Relaxed structures: P63mc CdBr2(0001) [4H polytype] on I222 Ag2BaSnS4(010)

4 cells of CdBr2(0001) on 1 of Ag2BaSnS4(010), with [1-100] along [100]; the film is strained by +1.4% and −0.9% in the plane and +0.5% along its normal. The learned potential PET-MAD placed the film on the substrate, for up to three pairs of terminations. DFT then relaxed up to 6 Å on each side of the interface, with the rest of the substrate held and the rest of the film rigid, and the same atoms of each slab alone.

The interface (14 Ag, 7 Ba, 32 Br, 16 Cd, 28 S and 7 Sn atoms), relaxed in r2SCAN+rVV10:
104
Lattice="6.8451 0 0 0 8.0893 0 0 0 64" pbc="T T F"
S 4.74 2.489 7.425
S 2.104 5.597 7.423
Sn 3.424 4.047 8.678
Ag 6.712 2.587 8.832
Ag 0.138 5.498 8.837
Ba 3.425 8.087 8.956
S 1.956 2.684 10.088
S 4.891 5.408 10.086
S 5.436 1.387 11.084
S 1.408 6.705 11.084
Ag 3.396 1.523 12.434
Ba 0 4.046 12.408
Ag 3.451 6.562 12.432
Sn 6.844 0.002 12.453
S 1.39 1.379 13.841
S 5.455 6.71 13.841
S 4.813 2.666 14.633
S 2.032 5.423 14.633
Ba 3.423 0 16.025
Ag 0 2.521 16.025
Sn 3.423 4.045 16.025
Ag 0 5.568 16.025
S 2.032 2.666 17.416
S 4.813 5.423 17.416
S 5.455 1.379 18.209
S 1.39 6.71 18.209
Sn 0 0 19.6
Ag 3.423 1.523 19.6
Ba 0 4.045 19.6
Ag 3.423 6.566 19.6
S 1.39 1.379 20.991
S 5.455 6.71 20.991
S 4.813 2.666 21.784
S 2.032 5.423 21.784
Ba 3.423 0 23.175
Ag 0 2.521 23.175
Sn 3.423 4.045 23.175
Ag 0 5.568 23.175
S 2.032 2.666 24.566
S 4.813 5.423 24.566
S 5.455 1.379 25.359
S 1.39 6.71 25.359
Sn -0.001 0 26.741
Ag 3.442 1.51 26.756
Ba 6.844 4.045 26.76
Ag 3.402 6.575 26.757
S 1.41 1.376 28.115
S 5.434 6.713 28.116
S 4.892 2.663 29.096
S 1.952 5.425 29.097
Ba 3.421 0 30.273
Ag 0.117 2.596 30.353
Ag 6.728 5.491 30.357
Sn 3.423 4.045 30.473
S 2.093 2.512 31.739
S 4.751 5.578 31.741
Br 3.428 8.052 34.544
Br 6.824 1.982 34.584
Br 0.052 6.031 34.602
Br 3.444 4.013 34.675
Cd 2.295 1.987 36.126
Cd 5.725 8.057 36.13
Cd 5.726 4.01 36.181
Cd 2.301 6.034 36.185
Br 4.578 1.96 37.715
Br 1.147 3.997 37.732
Br 4.599 6.067 37.719
Br 1.177 8.071 37.703
Br 0.054 1.988 40.86
Br 3.476 4.01 40.86
Br 0.054 6.032 40.86
Br 3.476 8.055 40.86
Cd 4.615 1.989 42.429
Cd 1.192 4.011 42.429
Cd 4.615 6.034 42.429
Cd 1.192 8.056 42.429
Br 2.334 1.989 43.996
Br 5.756 4.011 43.996
Br 2.334 6.034 43.996
Br 5.756 8.056 43.996
Br 0.048 1.99 47.192
Br 3.471 4.013 47.192
Br 0.048 6.035 47.192
Br 3.471 8.057 47.192
Cd 2.331 1.988 48.762
Cd 5.753 4.011 48.762
Cd 2.331 6.033 48.762
Cd 5.753 8.055 48.762
Br 4.611 1.989 50.334
Br 1.188 4.011 50.334
Br 4.611 6.034 50.334
Br 1.188 8.056 50.334
Br 0.083 1.991 53.471
Br 3.505 4.014 53.471
Br 0.083 6.036 53.471
Br 3.505 8.058 53.471
Cd 4.643 1.993 55.03
Cd 1.221 4.016 55.03
Cd 4.643 6.038 55.03
Cd 1.221 8.06 55.03
Br 2.358 1.993 56.592
Br 5.781 4.015 56.592
Br 2.358 6.038 56.592
Br 5.781 8.06 56.592

The strained slab of P63mc CdBr2(0001) [4H polytype] alone (32 Br and 16 Cd atoms), relaxed in r2SCAN+rVV10:
48
Lattice="6.8451 0 0 0 8.0893 0 0 0 35.84" pbc="T T F"
Br 0.005 1.986 6.92
Br 3.427 4.007 6.919
Br 0.005 6.031 6.921
Br 3.43 8.051 6.917
Cd 2.292 1.984 8.478
Cd 5.71 4.009 8.482
Cd 2.291 6.03 8.481
Cd 5.712 8.054 8.481
Br 4.573 1.983 10.039
Br 1.152 4.004 10.035
Br 4.574 6.031 10.04
Br 1.151 8.05 10.037
Br 0.049 1.986 13.192
Br 3.471 4.008 13.192
Br 0.049 6.03 13.192
Br 3.471 8.053 13.192
Cd 4.61 1.987 14.761
Cd 1.188 4.009 14.761
Cd 4.61 6.032 14.761
Cd 1.188 8.054 14.761
Br 2.329 1.987 16.328
Br 5.752 4.009 16.328
Br 2.329 6.032 16.328
Br 5.752 8.054 16.328
Br 0.043 1.988 19.524
Br 3.466 4.01 19.524
Br 0.043 6.033 19.524
Br 3.466 8.055 19.524
Cd 2.326 1.986 21.094
Cd 5.748 4.009 21.094
Cd 2.326 6.031 21.094
Cd 5.748 8.053 21.094
Br 4.606 1.987 22.666
Br 1.183 4.009 22.666
Br 4.606 6.032 22.666
Br 1.183 8.054 22.666
Br 0.078 1.989 25.803
Br 3.5 4.012 25.803
Br 0.078 6.034 25.803
Br 3.5 8.056 25.803
Cd 4.638 1.991 27.362
Cd 1.216 4.013 27.362
Cd 4.638 6.036 27.362
Cd 1.216 8.058 27.362
Br 2.353 1.991 28.924
Br 5.776 4.013 28.924
Br 2.353 6.036 28.924
Br 5.776 8.058 28.924
